Relaxed point defects in FeNiPt2 (P4/mmm)

Each is one defect in a periodic cell, named by the atoms that it adds and removes. Nearby atoms may have rearranged, and its site needn't be the most stable one. Unless it was free, the lattice is the bulk crystal's, which may come from another functional.

One Fe vacancy (Fe15Ni16Pt32, net moment 79.3 μB), relaxed in r2SCAN:
63
Lattice="0 -7.7093 7.2823 -7.7093 0 7.2823 -15.4187 -15.4187 14.5646" pbc="T T T"
Fe -3.855 -3.855 3.641
Fe 0 -3.855 3.641
Fe -3.855 0 3.641
Pt -1.927 -3.855 5.46
Pt -3.855 -1.927 5.46
Fe -7.709 -7.709 7.282
Fe -3.834 -7.709 7.282
Ni -5.78 -5.78 7.282
Ni -1.933 -5.776 7.282
Fe -3.855 -3.855 7.282
Fe -7.709 -3.834 7.282
Ni -5.776 -1.933 7.282
Pt -7.709 -9.638 9.103
Pt -3.854 -9.636 9.104
Pt -9.638 -7.709 9.103
Pt -5.781 -7.709 9.103
Pt -1.912 -7.709 9.082
Pt -7.709 -5.781 9.103
Pt -3.854 -5.783 9.104
Pt -9.636 -3.854 9.104
Pt -5.783 -3.854 9.104
Pt -7.709 -1.912 9.082
Fe -11.564 -11.564 10.923
Fe -7.709 -11.564 10.923
Ni -9.631 -9.631 10.928
Ni -5.788 -9.631 10.928
Fe -11.564 -7.709 10.923
Ni -9.631 -5.788 10.928
Ni -5.788 -5.788 10.928
Fe -7.709 -7.709 10.951
Pt -7.709 -13.491 12.744
Pt -9.636 -11.563 12.743
Pt -5.783 -11.563 12.743
Pt -11.563 -9.636 12.743
Pt -13.491 -7.709 12.744
Pt -11.563 -5.783 12.743
Pt -7.709 -9.621 12.765
Pt -9.621 -7.709 12.765
Fe -11.584 -15.419 14.565
Ni -13.485 -13.485 14.565
Ni -9.638 -13.49 14.565
Fe -15.419 -11.584 14.565
Fe -11.564 -11.564 14.565
Ni -13.49 -9.638 14.565
Ni -9.643 -9.643 14.565
Pt -11.565 -17.345 16.387
Pt -13.507 -15.419 16.364
Pt -15.419 -13.507 16.364
Pt -11.565 -13.492 16.387
Pt -17.345 -11.565 16.387
Pt -13.492 -11.565 16.387
Ni -17.34 -17.34 18.201
Ni -13.497 -17.34 18.201
Fe -15.419 -15.419 18.178
Ni -17.34 -13.497 18.201
Ni -13.497 -13.497 18.201
Pt -15.419 -21.216 20.048
Pt -13.492 -19.274 20.025
Pt -15.419 -17.347 20.026
Pt -21.216 -15.419 20.048
Pt -17.347 -15.419 20.026
Pt -19.274 -13.492 20.025
Ni -17.348 -17.348 21.847
